Relaxed surfaces of MgMoB4 (Pbam)

Miller indices refer to the conventional cell with roughly a = 5.9 Å, b = 11.4 Å, c = 3.4 Å. A slab's termination, or an adsorbate's site, needn't be the most stable one. Unless it was free, the lattice is the bulk crystal's, which may come from another functional.

A (041) slab with H added as an adsorbate (64 B, 1 H, 16 Mg and 16 Mo atoms), relaxed in r2SCAN with the first 48 atoms held:
97
Lattice="6.0561 0 0 0 17.6544 0 0 0 22.2386" pbc="T T F"
B 3.925 8.401 6.127
B 5.159 17.228 6.127
B 0.634 0.192 6.193
B 2.394 9.019 6.193
B 0.004 3.906 6.347
B 3.024 12.733 6.347
B 4.458 4.032 6.367
Mg 5.416 6.376 6.439
B 4.626 12.859 6.367
Mg 3.668 15.203 6.439
Mo 5.287 1.821 6.475
B 0.842 8.456 6.482
Mo 3.797 10.648 6.475
B 2.186 17.284 6.482
B 3.692 0.256 6.823
Mg 2.125 2.395 6.805
Mo 2.262 6.886 6.818
B 5.392 9.083 6.823
Mg 0.903 11.222 6.805
Mo 0.766 15.713 6.818
B 3.084 4.698 7.026
B 6 13.526 7.026
B 1.271 4.822 7.056
B 1.757 13.649 7.056
B 4.099 1.371 8.221
B 4.985 10.198 8.221
B 3.751 5.826 8.31
Mo 3.906 8.198 8.327
B 5.333 14.654 8.31
Mo 5.179 17.025 8.327
B 5.988 1.514 8.439
B 3.096 10.342 8.439
B 0.825 6.004 8.457
B 2.203 14.831 8.457
Mg 5.361 3.886 8.712
Mg 3.723 12.713 8.712
B 5.295 6.45 8.989
Mg 0.867 8.649 8.977
B 3.79 15.277 8.989
Mg 2.161 17.476 8.977
Mo 2.231 4.318 9.143
B 2.358 6.65 9.139
Mo 0.797 13.145 9.143
B 0.67 15.477 9.139
B 3.021 2.18 9.284
B 0.007 11.008 9.284
B 1.122 2.28 9.431
B 1.906 11.107 9.431
B 4.936 7.623 10.306
B 4.156 16.442 10.31
B 3.024 7.723 10.449
B 6.049 16.542 10.457
B 3.701 3.245 10.6
Mo 3.831 5.593 10.581
B 5.382 12.076 10.596
Mo 5.255 14.403 10.595
B 2.261 12.276 10.747
Mg 5.191 1.244 10.76
B 0.769 3.44 10.751
Mg 3.895 10.081 10.758
Mg 0.691 6.019 11.024
Mg 2.33 14.841 11.027
B 5.236 3.884 11.288
B 0.057 8.396 11.298
B 3.846 12.722 11.276
B 2.971 17.217 11.302
Mo 2.157 1.682 11.422
B 2.321 4.053 11.427
Mo 0.859 10.519 11.41
B 0.719 12.898 11.428
B 1.938 8.545 11.493
B 1.075 17.341 11.523
B 4.809 5.031 12.657
B 2.978 5.155 12.714
B 4.295 13.904 12.681
B 0.05 14.03 12.707
B 0.679 0.795 12.93
Mo 3.801 2.973 12.928
Mg 3.766 7.52 12.886
B 2.355 9.647 12.912
Mo 5.282 11.851 12.921
Mg 5.15 16.322 12.929
B 5.238 1.43 13.265
Mg 0.678 3.509 13.307
Mo 0.773 8.105 13.281
B 3.863 10.278 13.257
Mg 2.385 12.351 13.297
Mo 2.257 16.883 13.267
B 0.016 5.942 13.423
B 1.681 5.989 13.39
B 1.428 14.675 13.374
B 3.026 14.805 13.395
B 3.68 0.836 13.506
B 2.15 1.478 13.617
B 5.411 9.732 13.571
B 0.889 10.345 13.613
H 5.571 6.889 14.147

A (041) slab with H added as an adsorbate (64 B, 1 H, 16 Mg and 16 Mo atoms), relaxed in r2SCAN with the first 48 atoms held:
97
Lattice="6.0561 0 0 0 17.6544 0 0 0 22.2386" pbc="T T F"
B 3.925 8.401 6.127
B 5.159 17.228 6.127
B 0.634 0.192 6.193
B 2.394 9.019 6.193
B 0.004 3.906 6.347
B 3.024 12.733 6.347
B 4.458 4.032 6.367
Mg 5.416 6.376 6.439
B 4.626 12.859 6.367
Mg 3.668 15.203 6.439
Mo 5.287 1.821 6.475
B 0.842 8.456 6.482
Mo 3.797 10.648 6.475
B 2.186 17.284 6.482
B 3.692 0.256 6.823
Mg 2.125 2.395 6.805
Mo 2.262 6.886 6.818
B 5.392 9.083 6.823
Mg 0.903 11.222 6.805
Mo 0.766 15.713 6.818
B 3.084 4.698 7.026
B 6 13.526 7.026
B 1.271 4.822 7.056
B 1.757 13.649 7.056
B 4.099 1.371 8.221
B 4.985 10.198 8.221
B 3.751 5.826 8.31
Mo 3.906 8.198 8.327
B 5.333 14.654 8.31
Mo 5.179 17.025 8.327
B 5.988 1.514 8.439
B 3.096 10.342 8.439
B 0.825 6.004 8.457
B 2.203 14.831 8.457
Mg 5.361 3.886 8.712
Mg 3.723 12.713 8.712
B 5.295 6.45 8.989
Mg 0.867 8.649 8.977
B 3.79 15.277 8.989
Mg 2.161 17.476 8.977
Mo 2.231 4.318 9.143
B 2.358 6.65 9.139
Mo 0.797 13.145 9.143
B 0.67 15.477 9.139
B 3.021 2.18 9.284
B 0.007 11.008 9.284
B 1.122 2.28 9.431
B 1.906 11.107 9.431
B 4.92 7.61 10.315
B 4.219 16.462 10.338
B 3.034 7.713 10.455
B 0.027 16.544 10.455
B 3.689 3.242 10.57
Mo 3.823 5.566 10.62
B 5.382 12.065 10.591
Mo 5.261 14.399 10.603
Mg 5.213 1.216 10.724
B 0.753 3.463 10.719
B 2.261 12.271 10.747
Mg 3.886 10.064 10.763
Mg 0.705 6.03 11.027
Mg 2.335 14.872 11.031
B 5.241 3.888 11.253
B 0.056 8.385 11.3
B 3.844 12.72 11.272
Mo 2.148 1.704 11.401
B 2.284 4.064 11.429
Mo 0.87 10.517 11.406
B 0.717 12.879 11.421
B 3.133 17.304 11.405
B 1.944 8.516 11.516
B 1.106 17.321 11.551
B 4.788 5.115 12.678
B 2.953 5.165 12.735
B 4.29 13.875 12.687
B 0.07 13.97 12.716
Mo 3.859 3.045 12.809
B 3.721 0.768 12.925
B 2.34 9.634 12.919
Mo 5.272 11.82 12.91
B 0.733 0.853 12.978
Mg 3.861 7.501 12.969
Mg 5.216 16.265 12.956
B 5.267 1.457 13.207
Mg 0.642 3.539 13.265
Mo 0.75 8.072 13.264
B 3.842 10.265 13.259
Mg 2.355 12.356 13.293
Mo 2.222 16.841 13.289
B 1.604 5.912 13.394
B 6.053 5.975 13.401
B 1.396 14.754 13.379
B 3.04 14.821 13.367
B 2.266 1.475 13.634
B 5.393 9.694 13.552
B 0.869 10.318 13.609
H 2.37 2.265 14.575

A (041) slab with N added as an adsorbate (64 B, 16 Mg, 16 Mo and 1 N atoms), relaxed in r2SCAN with the first 48 atoms held:
97
Lattice="6.0561 0 0 0 17.6544 0 0 0 22.2386" pbc="T T F"
B 3.925 8.401 6.127
B 5.159 17.228 6.127
B 0.634 0.192 6.193
B 2.394 9.019 6.193
B 0.004 3.906 6.347
B 3.024 12.733 6.347
B 4.458 4.032 6.367
Mg 5.416 6.376 6.439
B 4.626 12.859 6.367
Mg 3.668 15.203 6.439
Mo 5.287 1.821 6.475
B 0.842 8.456 6.482
Mo 3.797 10.648 6.475
B 2.186 17.284 6.482
B 3.692 0.256 6.823
Mg 2.125 2.395 6.805
Mo 2.262 6.886 6.818
B 5.392 9.083 6.823
Mg 0.903 11.222 6.805
Mo 0.766 15.713 6.818
B 3.084 4.698 7.026
B 6 13.526 7.026
B 1.271 4.822 7.056
B 1.757 13.649 7.056
B 4.099 1.371 8.221
B 4.985 10.198 8.221
B 3.751 5.826 8.31
Mo 3.906 8.198 8.327
B 5.333 14.654 8.31
Mo 5.179 17.025 8.327
B 5.988 1.514 8.439
B 3.096 10.342 8.439
B 0.825 6.004 8.457
B 2.203 14.831 8.457
Mg 5.361 3.886 8.712
Mg 3.723 12.713 8.712
B 5.295 6.45 8.989
Mg 0.867 8.649 8.977
B 3.79 15.277 8.989
Mg 2.161 17.476 8.977
Mo 2.231 4.318 9.143
B 2.358 6.65 9.139
Mo 0.797 13.145 9.143
B 0.67 15.477 9.139
B 3.021 2.18 9.284
B 0.007 11.008 9.284
B 1.122 2.28 9.431
B 1.906 11.107 9.431
B 4.921 7.605 10.312
B 4.155 16.447 10.321
B 3.038 7.709 10.453
B 0 16.548 10.472
B 3.703 3.245 10.593
Mo 3.828 5.567 10.597
B 5.404 12.082 10.635
Mo 5.256 14.42 10.566
Mg 5.214 1.269 10.749
B 0.766 3.442 10.749
Mg 3.904 10.058 10.743
B 2.256 12.258 10.754
Mg 0.69 5.997 11.018
Mg 2.333 14.806 10.951
B 5.24 3.896 11.269
B 0.054 8.375 11.303
B 3.842 12.706 11.304
B 2.953 17.169 11.331
Mo 2.168 1.668 11.388
B 2.305 4.06 11.43
Mo 0.867 10.475 11.434
B 1.954 8.488 11.525
B 0.722 12.886 11.465
B 1.095 17.375 11.491
B 4.323 13.846 12.626
B 4.788 5.059 12.687
B 2.986 5.197 12.711
B 6.032 13.974 12.7
B 0.681 0.877 12.909
Mo 3.796 3.012 12.91
Mg 3.957 7.478 12.912
Mg 5.172 16.511 12.868
B 2.35 9.58 12.954
Mo 5.291 11.748 12.956
Mg 2.396 12.167 13.249
B 5.234 1.474 13.259
Mg 0.639 3.486 13.303
Mo 0.786 8.017 13.264
B 3.855 10.207 13.266
Mo 2.239 16.95 13.323
B 1.596 5.79 13.368
B 0.007 5.947 13.4
B 3.696 0.9 13.506
B 5.409 9.602 13.474
B 3.391 14.878 13.533
B 2.163 1.512 13.614
B 0.872 10.269 13.634
B 0.87 14.984 13.675
N 2.153 14.852 14.084

A (041) slab with N added as an adsorbate (64 B, 16 Mg, 16 Mo and 1 N atoms), relaxed in r2SCAN with the first 48 atoms held:
97
Lattice="6.0561 0 0 0 17.6544 0 0 0 22.2386" pbc="T T F"
B 3.925 8.401 6.127
B 5.159 17.228 6.127
B 0.634 0.192 6.193
B 2.394 9.019 6.193
B 0.004 3.906 6.347
B 3.024 12.733 6.347
B 4.458 4.032 6.367
Mg 5.416 6.376 6.439
B 4.626 12.859 6.367
Mg 3.668 15.203 6.439
Mo 5.287 1.821 6.475
B 0.842 8.456 6.482
Mo 3.797 10.648 6.475
B 2.186 17.284 6.482
B 3.692 0.256 6.823
Mg 2.125 2.395 6.805
Mo 2.262 6.886 6.818
B 5.392 9.083 6.823
Mg 0.903 11.222 6.805
Mo 0.766 15.713 6.818
B 3.084 4.698 7.026
B 6 13.526 7.026
B 1.271 4.822 7.056
B 1.757 13.649 7.056
B 4.099 1.371 8.221
B 4.985 10.198 8.221
B 3.751 5.826 8.31
Mo 3.906 8.198 8.327
B 5.333 14.654 8.31
Mo 5.179 17.025 8.327
B 5.988 1.514 8.439
B 3.096 10.342 8.439
B 0.825 6.004 8.457
B 2.203 14.831 8.457
Mg 5.361 3.886 8.712
Mg 3.723 12.713 8.712
B 5.295 6.45 8.989
Mg 0.867 8.649 8.977
B 3.79 15.277 8.989
Mg 2.161 17.476 8.977
Mo 2.231 4.318 9.143
B 2.358 6.65 9.139
Mo 0.797 13.145 9.143
B 0.67 15.477 9.139
B 3.021 2.18 9.284
B 0.007 11.008 9.284
B 1.122 2.28 9.431
B 1.906 11.107 9.431
B 4.937 7.613 10.31
B 4.154 16.44 10.311
B 3.051 7.711 10.485
B 6.048 16.538 10.457
B 3.672 3.259 10.629
Mo 3.824 5.585 10.564
B 5.393 12.068 10.603
Mo 5.256 14.401 10.587
B 0.763 3.431 10.745
Mg 5.177 1.245 10.753
Mg 3.88 10.083 10.756
B 2.269 12.263 10.75
Mg 0.674 5.969 11.035
Mg 2.331 14.832 11.022
B 5.228 3.861 11.284
B 0.083 8.341 11.318
B 3.859 12.711 11.282
B 2.965 17.213 11.302
Mo 2.152 1.673 11.433
Mo 0.876 10.497 11.408
B 0.725 12.887 11.431
B 2.296 4.102 11.472
B 1.977 8.551 11.487
B 1.072 17.331 11.525
B 4.818 5.014 12.599
B 3.078 5.259 12.676
B 4.306 13.881 12.681
B 0.046 14.015 12.709
B 0.659 0.778 12.935
Mo 3.786 2.963 12.948
B 2.37 9.668 12.927
Mo 5.305 11.816 12.93
Mg 5.124 16.31 12.915
Mg 4.026 7.6 12.998
B 5.209 1.396 13.265
Mg 0.592 3.416 13.273
Mo 0.825 8.053 13.259
B 3.884 10.253 13.267
Mg 2.413 12.309 13.283
Mo 2.24 16.864 13.272
B 5.89 5.955 13.447
B 1.434 14.633 13.368
B 3.029 14.789 13.389
B 3.653 0.816 13.503
B 5.423 9.671 13.524
B 2.129 1.467 13.627
B 0.894 10.287 13.607
N 2.593 6.291 13.718
B 1.331 5.86 13.873

A (041) slab (64 B, 16 Mg and 16 Mo atoms), relaxed in r2SCAN with the first 48 atoms held:
96
Lattice="6.0561 0 0 0 17.6544 0 0 0 22.2386" pbc="T T F"
B 3.925 8.401 6.127
B 5.159 17.228 6.127
B 0.634 0.192 6.193
B 2.394 9.019 6.193
B 0.004 3.906 6.347
B 3.024 12.733 6.347
B 4.458 4.032 6.367
Mg 5.416 6.376 6.439
B 4.626 12.859 6.367
Mg 3.668 15.203 6.439
Mo 5.287 1.821 6.475
B 0.842 8.456 6.482
Mo 3.797 10.648 6.475
B 2.186 17.284 6.482
B 3.692 0.256 6.823
Mg 2.125 2.395 6.805
Mo 2.262 6.886 6.818
B 5.392 9.083 6.823
Mg 0.903 11.222 6.805
Mo 0.766 15.713 6.818
B 3.084 4.698 7.026
B 6 13.526 7.026
B 1.271 4.822 7.056
B 1.757 13.649 7.056
B 4.099 1.371 8.221
B 4.985 10.198 8.221
B 3.751 5.826 8.31
Mo 3.906 8.198 8.327
B 5.333 14.654 8.31
Mo 5.179 17.025 8.327
B 5.988 1.514 8.439
B 3.096 10.342 8.439
B 0.825 6.004 8.457
B 2.203 14.831 8.457
Mg 5.361 3.886 8.712
Mg 3.723 12.713 8.712
B 5.295 6.45 8.989
Mg 0.867 8.649 8.977
B 3.79 15.277 8.989
Mg 2.161 17.476 8.977
Mo 2.231 4.318 9.143
B 2.358 6.65 9.139
Mo 0.797 13.145 9.143
B 0.67 15.477 9.139
B 3.021 2.18 9.284
B 0.007 11.008 9.284
B 1.122 2.28 9.431
B 1.906 11.107 9.431
B 4.933 7.617 10.31
B 4.149 16.446 10.308
B 3.035 7.717 10.456
B 6.049 16.545 10.455
B 3.698 3.247 10.6
Mo 3.826 5.578 10.595
B 5.387 12.074 10.601
Mo 5.259 14.408 10.594
B 2.267 12.275 10.75
Mg 5.19 1.249 10.761
B 0.761 3.448 10.752
Mg 3.894 10.077 10.762
Mg 0.696 6.013 11.027
Mg 2.334 14.837 11.026
B 5.23 3.895 11.282
B 0.068 8.386 11.3
B 3.854 12.72 11.284
B 2.957 17.208 11.302
Mo 2.15 1.702 11.412
B 2.303 4.073 11.43
Mo 0.88 10.525 11.413
B 0.722 12.897 11.43
B 1.956 8.527 11.517
B 1.069 17.354 11.517
B 4.784 5.076 12.687
B 2.974 5.205 12.711
B 4.3 13.901 12.682
B 0.054 14.023 12.716
B 0.66 0.816 12.914
Mo 3.79 3.015 12.921
Mg 3.936 7.503 12.924
B 2.361 9.638 12.92
Mo 5.289 11.833 12.924
Mg 5.153 16.325 12.931
B 5.208 1.438 13.258
Mg 0.635 3.518 13.301
Mo 0.771 8.075 13.264
B 3.866 10.268 13.259
Mg 2.387 12.352 13.303
Mo 2.257 16.904 13.263
B 1.596 5.856 13.37
B 6.054 5.986 13.395
B 1.428 14.694 13.372
B 3.032 14.82 13.389
B 5.418 9.697 13.536
B 3.658 0.881 13.552
B 2.126 1.496 13.612
B 0.893 10.322 13.612

A (211) slab (64 B, 16 Mg and 16 Mo atoms), relaxed in r2SCAN:
96
Lattice="9.0298 0 0 2.4841 11.7165 0 0 0 22.4136" pbc="T T F"
B 3.909 5.801 7.436
B 0.301 0.131 7.498
Mo 6 6.355 7.591
B 7.837 7.529 7.604
B 3.634 10.428 7.63
B 4.433 1.496 7.712
B 8.195 5.915 7.668
B 7.127 11.531 7.693
Mo 2.584 0.376 7.752
Mg 7.17 1.21 7.799
Mg 10.511 7.049 7.804
B 3.307 8.816 7.757
B 9.041 3.132 8.022
B 4.122 7.447 8.099
Mg 6.079 9.333 8.08
Mg 2.608 3.299 8.167
B 4.859 4.495 8.185
Mo 10.55 10.006 8.158
B 0.767 1.679 8.258
B 8.688 8.769 8.338
B 5.344 2.706 8.368
Mo 7.078 4.091 8.354
B 9.234 4.78 8.421
B 8.342 10.614 8.362
Mo 3.544 5.826 9.531
B 5.422 7.233 9.554
Mo 0.198 0.011 9.691
B 2.072 1.258 9.664
B 1.322 5.232 9.69
B 5.856 5.532 9.668
B 4.849 11.157 9.678
B 9.366 11.328 9.707
B 9.906 8.397 9.765
B 6.587 2.611 9.948
Mg 4.605 0.748 10.036
Mg 8.123 6.614 10.004
B 1.622 6.909 10.332
Mg 3.577 8.844 10.313
Mg 9.146 2.926 10.433
Mo 4.671 3.692 10.353
Mo 8.058 9.606 10.411
B 7.325 1.138 10.49
B 10.35 9.982 10.451
B 2.344 4.11 10.618
B 6.835 4.371 10.552
B 6.101 8.395 10.617
B 5.814 10.186 10.659
B 2.771 2.37 10.772
B 2.868 6.763 11.641
B 8.568 0.738 11.797
B 3.296 5.023 11.796
B 2.31 10.664 11.754
B 7.834 4.762 11.862
B 7.344 7.995 11.924
Mg 5.523 6.208 11.98
B 6.803 10.868 11.962
Mo 9.096 11.244 12.002
Mg 2.063 0.289 12.1
B 4.018 2.224 12.082
Mo 9.998 5.441 12.061
Mg 6.546 2.519 12.409
Mg 10.064 8.385 12.378
B 8.082 6.522 12.465
B 4.764 0.736 12.649
B 8.813 3.601 12.745
B 4.317 3.901 12.724
Mo 5.442 9.122 12.722
B 7.787 9.522 12.707
B 3.275 9.693 12.736
B 3.568 7.875 12.75
B 9.247 1.9 12.86
Mo 2.095 3.307 12.882
B 5.435 4.353 13.992
B 9.326 6.427 14.046
B 5.981 0.364 14.075
Mo 7.591 5.042 14.06
B 8.811 10.236 14.052
B 9.81 4.638 14.228
Mg 3.031 5.835 14.247
B 4.873 7.454 14.156
B 1.518 1.687 14.315
Mo 6.603 10.844 14.255
Mg 11.074 11.516 14.334
B 5.629 6.001 14.392
Mg 4.158 2.084 14.61
Mg 7.499 7.924 14.615
B 2.333 0.317 14.656
B 6.474 3.219 14.746
B 10.236 7.637 14.702
Mo 3.055 8.757 14.662
B 10.027 9.318 14.72
B 6.832 1.604 14.809
Mo 8.669 2.778 14.823
B 4.49 10.422 14.783
B 5.338 9.002 14.916
B 1.73 3.332 14.977

A (211) slab with H added as an adsorbate (64 B, 1 H, 16 Mg and 16 Mo atoms), relaxed in r2SCAN with the first 48 atoms held:
97
Lattice="9.0298 0 0 2.4841 11.7165 0 0 0 22.4136" pbc="T T F"
B 0.301 0.131 6.248
B 3.909 5.801 6.186
Mo 6 6.355 6.341
B 8.195 5.915 6.418
B 7.837 7.529 6.354
B 3.634 10.428 6.38
B 7.127 11.531 6.443
Mo 2.584 0.376 6.502
Mg 7.17 1.21 6.549
B 4.433 1.496 6.462
B 3.307 8.816 6.507
Mg 10.511 7.049 6.554
B 9.041 3.132 6.772
B 4.122 7.447 6.849
Mg 6.079 9.333 6.83
Mg 2.608 3.299 6.917
B 4.859 4.495 6.935
Mo 10.55 10.006 6.908
B 0.767 1.679 7.008
B 5.344 2.706 7.118
Mo 7.078 4.091 7.104
B 8.688 8.77 7.088
B 8.342 10.614 7.112
B 9.234 4.78 7.171
Mo 3.544 5.826 8.281
B 5.422 7.233 8.304
Mo 0.198 0.011 8.441
B 2.072 1.258 8.414
B 1.322 5.232 8.44
B 5.856 5.532 8.418
B 4.849 11.157 8.428
B 9.906 8.397 8.515
B 9.366 11.328 8.457
B 6.587 2.611 8.698
Mg 4.605 0.748 8.786
Mg 8.123 6.614 8.754
Mo 4.671 3.692 9.103
B 1.622 6.909 9.082
Mg 3.577 8.844 9.063
B 7.325 1.138 9.24
Mg 9.146 2.926 9.183
Mo 8.058 9.606 9.161
B 10.35 9.982 9.201
B 6.835 4.371 9.302
B 2.344 4.11 9.368
B 6.101 8.395 9.367
B 5.814 10.186 9.409
B 2.771 2.37 9.522
B 2.863 6.76 10.395
B 3.295 5.021 10.543
B 2.309 10.662 10.506
B 8.575 0.734 10.55
B 7.822 4.773 10.626
Mg 5.523 6.207 10.731
B 7.345 7.997 10.675
B 6.8 10.863 10.715
Mo 9.097 11.248 10.74
Mg 2.064 0.264 10.842
B 4.012 2.222 10.828
Mo 9.99 5.43 10.785
Mg 10.055 8.389 11.129
Mg 6.524 2.528 11.162
B 8.068 6.523 11.227
B 4.752 0.731 11.401
B 8.827 3.624 11.538
B 4.298 3.9 11.489
B 3.559 7.874 11.506
Mo 5.438 9.117 11.484
B 7.778 9.528 11.456
B 3.266 9.686 11.489
B 9.255 1.87 11.645
Mo 2.064 3.308 11.587
B 5.423 4.341 12.747
B 5.964 0.356 12.818
Mo 7.581 5.044 12.83
B 9.332 6.425 12.771
B 8.8 10.243 12.799
Mg 3.005 5.848 12.948
B 4.868 7.452 12.923
B 1.501 1.676 13.025
B 9.81 4.624 12.952
Mo 6.587 10.841 13.012
Mg 11.063 11.498 13.078
B 5.618 5.995 13.15
Mg 4.14 2.097 13.332
B 2.318 0.312 13.398
B 10.217 7.648 13.448
Mg 7.506 7.937 13.359
Mo 3.045 8.758 13.417
B 6.822 1.591 13.527
B 6.464 3.225 13.518
B 10.014 9.323 13.478
Mo 8.632 2.761 13.563
B 4.484 10.418 13.564
B 5.327 8.997 13.68
B 1.816 3.333 13.77
H 2.336 3.442 14.854

A (211) slab with H added as an adsorbate (64 B, 1 H, 16 Mg and 16 Mo atoms), relaxed in r2SCAN with the first 48 atoms held:
97
Lattice="9.0298 0 0 2.4841 11.7165 0 0 0 22.4136" pbc="T T F"
B 0.301 0.131 6.248
B 3.909 5.801 6.186
Mo 6 6.355 6.341
B 8.195 5.915 6.418
B 7.837 7.529 6.354
B 3.634 10.428 6.38
B 7.127 11.531 6.443
Mo 2.584 0.376 6.502
Mg 7.17 1.21 6.549
B 4.433 1.496 6.462
B 3.307 8.816 6.507
Mg 10.511 7.049 6.554
B 9.041 3.132 6.772
B 4.122 7.447 6.849
Mg 6.079 9.333 6.83
Mg 2.608 3.299 6.917
B 4.859 4.495 6.935
Mo 10.55 10.006 6.908
B 0.767 1.679 7.008
B 5.344 2.706 7.118
Mo 7.078 4.091 7.104
B 8.688 8.77 7.088
B 8.342 10.614 7.112
B 9.234 4.78 7.171
Mo 3.544 5.826 8.281
B 5.422 7.233 8.304
Mo 0.198 0.011 8.441
B 2.072 1.258 8.414
B 1.322 5.232 8.44
B 5.856 5.532 8.418
B 4.849 11.157 8.428
B 9.906 8.397 8.515
B 9.366 11.328 8.457
B 6.587 2.611 8.698
Mg 4.605 0.748 8.786
Mg 8.123 6.614 8.754
Mo 4.671 3.692 9.103
B 1.622 6.909 9.082
Mg 3.577 8.844 9.063
B 7.325 1.138 9.24
Mg 9.146 2.926 9.183
Mo 8.058 9.606 9.161
B 10.35 9.982 9.201
B 6.835 4.371 9.302
B 2.344 4.11 9.368
B 6.101 8.395 9.367
B 5.814 10.186 9.409
B 2.771 2.37 9.522
B 2.869 6.777 10.396
B 8.556 0.749 10.54
B 2.316 10.68 10.52
B 7.832 4.763 10.61
B 3.294 5.029 10.551
Mg 5.538 6.187 10.728
B 7.373 7.978 10.656
B 6.811 10.869 10.685
Mg 2.035 0.311 10.83
B 4.016 2.235 10.825
Mo 10 5.433 10.808
Mo 9.088 11.248 10.772
Mg 10.08 8.393 11.118
Mg 6.549 2.533 11.161
B 8.094 6.515 11.205
B 4.74 0.747 11.395
Mo 5.478 9.117 11.45
B 8.808 3.605 11.49
B 4.315 3.9 11.473
B 3.551 7.916 11.512
B 7.804 9.503 11.454
B 9.225 1.915 11.61
Mo 2.091 3.304 11.643
B 3.337 9.796 11.573
B 6.004 0.381 12.835
B 5.407 4.371 12.776
Mo 7.585 5.041 12.806
B 9.295 6.429 12.776
B 8.8 10.218 12.817
B 4.904 7.48 12.858
Mo 6.647 10.904 12.914
B 9.802 4.655 12.976
Mg 3.066 5.801 12.992
B 4.408 10.448 13.026
Mg 11.055 11.549 13.048
B 1.521 1.716 13.136
B 5.589 6.003 13.162
Mg 7.435 7.878 13.281
B 2.327 0.326 13.357
Mg 4.152 2.098 13.371
B 10.248 7.602 13.428
Mo 3.012 8.708 13.441
B 6.461 3.233 13.512
B 10.033 9.313 13.465
B 6.825 1.625 13.566
Mo 8.66 2.792 13.572
B 1.714 3.374 13.74
B 5.288 9.067 13.692
H 5.945 9.082 14.725

A (211) slab with N added as an adsorbate (64 B, 16 Mg, 16 Mo and 1 N atoms), relaxed in r2SCAN with the first 48 atoms held:
97
Lattice="9.0298 0 0 2.4841 11.7165 0 0 0 22.4136" pbc="T T F"
B 0.301 0.131 6.248
B 3.909 5.801 6.186
Mo 6 6.355 6.341
B 8.195 5.915 6.418
B 7.837 7.529 6.354
B 3.634 10.428 6.38
B 7.127 11.531 6.443
Mo 2.584 0.376 6.502
Mg 7.17 1.21 6.549
B 4.433 1.496 6.462
B 3.307 8.816 6.507
Mg 10.511 7.049 6.554
B 9.041 3.132 6.772
B 4.122 7.447 6.849
Mg 6.079 9.333 6.83
Mg 2.608 3.299 6.917
B 4.859 4.495 6.935
Mo 10.55 10.006 6.908
B 0.767 1.679 7.008
B 5.344 2.706 7.118
Mo 7.078 4.091 7.104
B 8.688 8.77 7.088
B 8.342 10.614 7.112
B 9.234 4.78 7.171
Mo 3.544 5.826 8.281
B 5.422 7.233 8.304
Mo 0.198 0.011 8.441
B 2.072 1.258 8.414
B 1.322 5.232 8.44
B 5.856 5.532 8.418
B 4.849 11.157 8.428
B 9.906 8.397 8.515
B 9.366 11.328 8.457
B 6.587 2.611 8.698
Mg 4.605 0.748 8.786
Mg 8.123 6.614 8.754
Mo 4.671 3.692 9.103
B 1.622 6.909 9.082
Mg 3.577 8.844 9.063
B 7.325 1.138 9.24
Mg 9.146 2.926 9.183
Mo 8.058 9.606 9.161
B 10.35 9.982 9.201
B 6.835 4.371 9.302
B 2.344 4.11 9.368
B 6.101 8.395 9.367
B 5.814 10.186 9.409
B 2.771 2.37 9.522
B 2.857 6.77 10.388
B 8.571 0.75 10.55
B 3.301 5.032 10.539
B 2.301 10.668 10.504
B 7.844 4.756 10.614
B 7.331 7.987 10.701
B 6.791 10.862 10.725
Mo 9.093 11.258 10.729
B 4.019 2.233 10.828
Mo 10.001 5.434 10.765
Mg 5.508 6.192 10.773
Mg 2.063 0.277 10.86
Mg 6.558 2.517 11.139
Mg 10.044 8.396 11.142
B 8.087 6.499 11.196
B 4.743 0.737 11.402
B 4.351 3.924 11.443
B 8.818 3.617 11.524
B 3.548 7.878 11.506
Mo 5.448 9.081 11.521
B 7.767 9.545 11.47
B 3.265 9.705 11.485
B 9.255 1.923 11.609
Mo 2.1 3.317 11.619
B 5.46 4.366 12.679
B 9.488 6.419 12.682
B 5.946 0.395 12.793
B 8.764 10.312 12.814
Mo 7.575 5.126 12.917
B 9.794 4.641 12.961
Mg 2.894 5.898 13.008
B 4.685 7.481 12.96
Mo 6.54 10.877 13.03
B 1.498 1.727 13.067
Mg 10.997 11.528 13.075
Mg 4.148 2.114 13.349
B 2.307 0.358 13.413
B 6.463 3.233 13.429
B 5.583 6.069 13.355
Mo 2.999 8.82 13.393
B 6.854 1.633 13.508
B 10.115 7.708 13.486
B 4.417 10.458 13.523
Mo 8.667 2.799 13.612
Mg 7.689 8.162 13.613
B 9.919 9.338 13.551
B 1.744 3.376 13.711
B 5.241 9.019 13.683
N 6.756 6.415 14.082
